Relaxed point defects in Bi7Ta3O18 (P1)

Each is one defect in a periodic cell, named by the atoms that it adds and removes. Nearby atoms may have rearranged, and its site needn't be the most stable one. Unless it was free, the lattice is the bulk crystal's, which may come from another functional.

One interstitial Be atom (BeBi28O72Ta12, charge +2), loosely relaxed in r2SCAN:
113
Lattice="-6.6454 -7.6149 0.0366 -6.665 7.6111 0.0318 1.1453 3.7917 -16.2097" pbc="T T T"
Bi 1.124 3.799 -16.185
Bi -2.512 5.735 -15.944
Bi -9.056 1.793 -15.801
Bi -2.405 1.991 -15.818
Bi -9.059 5.807 -15.761
O -4.552 1.622 -15.157
O -4.607 5.987 -15.204
O -4.578 9.327 -15.21
O -4.553 -1.535 -15.085
O -7.57 0.172 -15.111
O -7.385 7.762 -15.102
O -1.319 3.739 -15.041
O -8.166 3.844 -14.991
O -2.513 6.025 -13.65
O -9.192 1.605 -13.587
O -2.504 1.665 -13.612
O -4.19 3.831 -13.577
O -10.858 3.844 -13.527
O -9.155 6.063 -13.487
Ta -4.545 -1.861 -13.08
Ta -4.563 1.946 -13.079
Ta -11.196 1.958 -13.066
Ta -4.537 5.72 -13.109
Bi -7.698 0.021 -13.013
O -4.966 7.648 -12.953
Bi -7.617 7.687 -13.031
O -6.439 -2.219 -12.934
O -6.436 2.316 -12.938
O 0.237 2.305 -12.91
Bi -1.411 3.842 -12.909
Bi -8.084 3.892 -12.874
O -6.425 5.386 -12.94
O -4.995 0.041 -12.839
O -3.883 -2.153 -11.298
O -10.511 2.142 -11.3
O -3.891 2.15 -11.314
O -3.883 5.503 -11.341
O -7.943 -2.331 -9.754
O -9.431 -0.019 -9.808
O -2.793 -0.022 -9.818
O -1.292 2.298 -9.803
Bi -6.208 -3.78 -9.687
O -7.936 2.285 -9.725
Bi -6.187 3.803 -9.666
O -7.941 5.303 -9.705
Ta -3.151 -1.919 -9.477
Bi -6.547 -0.029 -9.49
Ta -9.77 1.877 -9.489
Ta -3.115 1.877 -9.494
Ta -3.15 5.706 -9.482
Bi -6.595 7.521 -9.511
O -3.549 3.793 -9.086
O -5.181 -1.655 -8.992
O -11.809 1.539 -8.972
O -5.163 1.588 -8.975
O -10.196 3.776 -9.04
O -5.176 5.951 -8.997
O -6.339 -3.878 -7.59
O -6.366 3.736 -7.573
O -9.569 -1.614 -7.495
O -2.973 -1.62 -7.502
O -9.657 1.561 -7.481
O -2.955 1.577 -7.52
O -6.84 0.054 -7.408
O -6.866 7.619 -7.43
Bi -11.924 1.802 -6.71
Bi -8.599 3.767 -6.683
Bi -1.977 3.807 -6.739
Bi -5.355 1.841 -6.586
Bi -5.336 -2.048 -6.381
Bi -5.371 5.576 -6.376
Bi -2.099 -0.063 -6.234
Bi -8.714 -0.046 -6.17
O -10.685 3.731 -5.653
O -3.998 3.797 -5.676
O -11.038 -0.075 -5.532
O -4.373 -0.057 -5.464
O -7.57 -2.24 -5.435
O -7.54 2.247 -5.397
O -0.97 2.3 -5.358
O -7.634 5.367 -5.401
O -5.477 -2.303 -3.838
O -7.012 -0.031 -3.764
O -5.518 5.331 -3.817
O -7.095 7.6 -3.797
O -5.472 2.145 -3.646
O -9.345 1.46 -3.477
Ta -0.909 1.877 -3.493
O -5.456 -5.532 -3.358
Bi -3.936 -3.833 -3.426
Ta -7.438 -1.949 -3.399
O -9.32 -1.608 -3.423
Bi -10.981 -0.115 -3.364
Ta -7.468 1.874 -3.399
Bi -4.02 3.763 -3.381
Ta -7.502 5.712 -3.371
O -2.72 -1.586 -3.35
Bi -4.45 -0.028 -3.303
O -2.733 1.466 -3.218
O -7.752 -3.825 -2.934
O -7.749 3.79 -2.93
Be -5.474 -5.678 -1.719
O -7.053 -1.596 -1.479
O -7.094 6.064 -1.463
O -7.055 -5.93 -1.416
O -7.219 1.597 -1.436
O -4.812 -4.265 -1.209
O -11.427 0.617 -0.895
O -4.494 3.81 -0.923
O -4.639 0.046 -0.516
Bi -6.689 3.834 -0.364
Bi -6.751 -3.659 -0.263
Bi -6.732 0.052 0.018

One interstitial Be atom (BeBi28O72Ta12), loosely relaxed in r2SCAN:
113
Lattice="-6.6454 -7.6149 0.0366 -6.665 7.6111 0.0318 1.1453 3.7917 -16.2097" pbc="T T T"
Bi -5.411 3.821 -16.136
Bi -2.3 1.879 -15.986
Bi -12.14 3.775 -16.007
Bi -2.255 5.72 -15.991
Bi -8.95 5.767 -15.973
O -4.435 6.003 -15.254
O -4.42 9.225 -15.277
O -4.45 -1.692 -15.233
O -7.207 0.023 -15.238
O -4.434 1.656 -15.215
O -7.292 7.638 -15.209
O -7.804 3.772 -15.15
O -1.178 3.932 -15.086
O -2.339 1.621 -13.671
O -9.001 6.047 -13.695
O -2.358 6.048 -13.696
O -8.997 1.606 -13.599
O -10.608 3.802 -13.585
O -3.991 3.813 -13.617
Ta -4.357 -1.902 -13.195
Bi -7.501 0.059 -13.182
Ta -10.974 1.894 -13.176
Ta -4.379 5.712 -13.186
Ta -4.357 1.921 -13.139
Bi -7.921 3.772 -13.076
Bi -7.481 7.633 -13.141
O -6.242 9.898 -13.092
O -6.202 -2.295 -12.963
O -4.739 0.001 -12.989
O -6.242 2.266 -12.999
Bi -1.224 3.818 -13.01
O -6.257 5.358 -13.047
O -4.806 7.62 -12.986
O -3.697 -2.118 -11.381
O -3.797 5.485 -11.382
O -10.441 2.114 -11.335
O -3.799 2.097 -11.33
O -1.322 2.22 -9.872
Bi -6.341 -3.869 -9.789
O -7.964 -2.296 -9.814
O -2.797 -0.053 -9.691
O -9.45 -0.014 -9.737
Bi -6.292 3.762 -9.667
O -7.977 5.281 -9.659
Bi -6.677 -0.015 -9.557
O -7.975 2.235 -9.646
Bi -6.712 7.453 -9.6
Ta -3.196 -1.967 -9.534
Ta -9.855 1.885 -9.489
Ta -3.157 1.865 -9.468
Ta -3.181 5.695 -9.526
O -5.199 -1.625 -9.082
O -11.909 1.52 -9.123
O -10.309 3.776 -9.111
O -3.519 3.779 -9.079
O -5.212 5.936 -9.092
O -5.191 1.573 -9.03
O -6.483 -3.873 -7.72
O -6.342 3.768 -7.577
O -9.647 -1.613 -7.514
O -6.942 -0.112 -7.484
O -9.891 1.609 -7.454
O -2.936 1.619 -7.474
O -7.037 7.407 -7.536
O -3.172 -1.68 -7.407
Bi -12.078 1.768 -6.807
Bi -5.369 -1.908 -6.74
Bi -5.451 1.912 -6.588
Bi -2.179 3.857 -6.567
Bi -5.493 5.627 -6.512
Bi -8.725 3.754 -6.291
Bi -8.902 -0.063 -6.156
Bi -2.206 -0.087 -6.22
O -4.265 3.69 -5.766
O -4.867 -4.053 -5.63
O -4.446 -0.113 -5.514
O -11.058 -0.003 -5.443
O -7.496 5.462 -5.407
O -7.404 2.215 -5.332
O -7.511 -4.877 -5.063
O -8.702 -2.135 -4.947
Be -6.123 -4.1 -4.57
O -6.151 -2.585 -4.049
O -7.253 -0.058 -3.7
O -0.424 0.083 -3.711
O -5.5 5.475 -3.659
Bi -10.195 3.812 -3.62
O -2.683 -1.507 -3.476
O -2.849 1.471 -3.475
O -5.739 -5.174 -3.356
O -9.431 1.652 -3.381
O -5.497 2.117 -3.425
Bi -4.418 -0.017 -3.308
Ta -7.439 1.843 -3.296
Bi -4.02 3.836 -3.34
Ta -7.425 5.783 -3.3
Ta -7.736 -1.913 -3.193
Bi -11.132 0.097 -3.212
Ta -0.973 1.903 -3.147
O -7.759 3.827 -2.933
O -8.12 -3.809 -2.59
O -9.572 -1.431 -2.483
O -6.968 -1.597 -1.401
O -7.328 1.552 -1.375
O -7.229 6.058 -1.398
O -7.482 -6.125 -1.245
O -4.417 3.893 -1.125
O -4.217 -3.75 -0.753
O -11.267 0.031 -0.697
O -4.476 0.093 -0.717
Bi -6.49 -3.741 -0.374
Bi -6.55 3.819 -0.36
Bi -10.11 -1.813 -0.079

One interstitial Be atom (BeBi28O72Ta12, charge +1, atomic moments summing to 0.7 μB), loosely relaxed in r2SCAN:
113
Lattice="-6.6454 -7.6149 0.0366 -6.665 7.6111 0.0318 1.1453 3.7917 -16.2097" pbc="T T T"
Bi -9 1.902 -16.054
Bi -2.033 2.056 -16.109
Bi -5.536 3.783 -16.132
Bi -8.997 5.803 -15.992
Bi -2.247 5.814 -15.906
O -4.487 -1.596 -15.231
O -7.263 0.063 -15.166
O -7.544 3.804 -15.151
O -4.436 5.986 -15.216
O -7.302 7.613 -15.189
O -4.471 9.207 -15.234
O -4.734 1.595 -15.136
O -1.236 3.933 -15
O -2.388 1.64 -13.683
O -9.019 1.655 -13.695
O -9.033 5.991 -13.693
O -10.709 3.802 -13.606
O -4.069 3.812 -13.62
O -2.375 6.055 -13.566
Ta -4.418 -1.911 -13.199
Ta -4.391 1.905 -13.205
Bi -7.526 0.097 -13.097
Ta -11.06 1.917 -13.147
Ta -4.383 5.723 -13.149
Bi -7.589 7.641 -13.133
Bi -7.85 3.828 -13.026
O -4.805 7.623 -12.952
O -6.291 9.895 -13.002
O -6.266 -2.27 -12.901
O -4.778 -0.007 -12.913
Bi -1.293 3.833 -12.931
O -6.268 5.372 -12.919
O -6.274 2.271 -12.824
O -3.711 -2.147 -11.392
O -10.414 2.099 -11.338
O -3.765 2.115 -11.348
O -3.756 5.444 -11.347
O -2.788 -0.028 -9.753
Bi -6.278 -3.817 -9.713
O -9.403 -0.031 -9.738
O -7.946 2.256 -9.659
O -1.307 2.277 -9.718
O -7.951 -2.316 -9.593
Ta -3.171 -1.933 -9.557
Ta -3.161 1.885 -9.553
Bi -6.243 3.828 -9.64
O -7.956 5.309 -9.614
Bi -6.675 -0.042 -9.545
Ta -9.8 1.879 -9.507
Ta -3.211 5.699 -9.496
Bi -6.681 7.541 -9.514
O -5.202 -1.67 -9.075
O -10.231 3.774 -9.089
O -3.586 3.784 -9.083
O -5.203 5.977 -9.103
O -11.836 1.535 -9.002
O -5.192 1.565 -9.028
O -6.286 -3.923 -7.622
O -3.134 -1.63 -7.494
O -6.876 0.007 -7.481
O -9.745 1.58 -7.466
O -3.097 1.612 -7.481
O -6.326 3.752 -7.54
O -9.763 -1.624 -7.428
O -6.953 7.62 -7.444
Bi -5.259 1.868 -6.756
Bi -5.216 -1.994 -6.673
Bi -11.908 1.847 -6.719
Bi -2.02 3.82 -6.73
Bi -8.722 3.758 -6.606
Bi -5.197 5.634 -6.378
Bi -2.12 -0.036 -6.18
Bi -8.725 -0.029 -6.136
O -10.813 3.745 -5.763
O -4.04 3.778 -5.803
O -4.433 -0.118 -5.505
O -10.902 -0.089 -5.347
O -1.154 2.291 -5.323
O -8.035 -2.257 -5.198
O -8.003 2.243 -5.186
O -8.182 5.364 -5.175
O -5.615 5.262 -4.048
O -7.117 7.604 -3.959
O -7.334 -0.035 -3.699
O -5.703 2.131 -3.588
O -5.757 -2.334 -3.545
Ta -0.933 1.884 -3.465
Bi -4.877 0.058 -3.396
Bi -4.113 3.743 -3.352
Ta -7.505 5.717 -3.351
Ta -7.707 -1.98 -3.27
O -2.89 1.306 -3.33
Ta -7.733 1.921 -3.251
O -5.685 -5.369 -3.227
Bi -4.162 -3.823 -3.248
Bi -11.18 -0.07 -3.143
O -9.612 1.549 -2.99
O -8.034 -3.897 -2.854
O -9.612 -1.638 -2.906
O -7.869 3.829 -2.809
O -2.495 -1.216 -2.608
Be -2.565 0.318 -2.051
O -6.543 5.999 -1.642
O -1.184 1.083 -1.537
O -7.307 -1.611 -1.321
O -7.327 1.558 -1.334
O -4.39 3.854 -1.08
O -4.325 -3.741 -1.014
O -3.891 0.272 -1.027
O -11.15 0.062 -0.525
Bi -6.569 3.785 -0.357
Bi -6.565 -3.697 -0.287
Bi -6.665 7.464 0.006
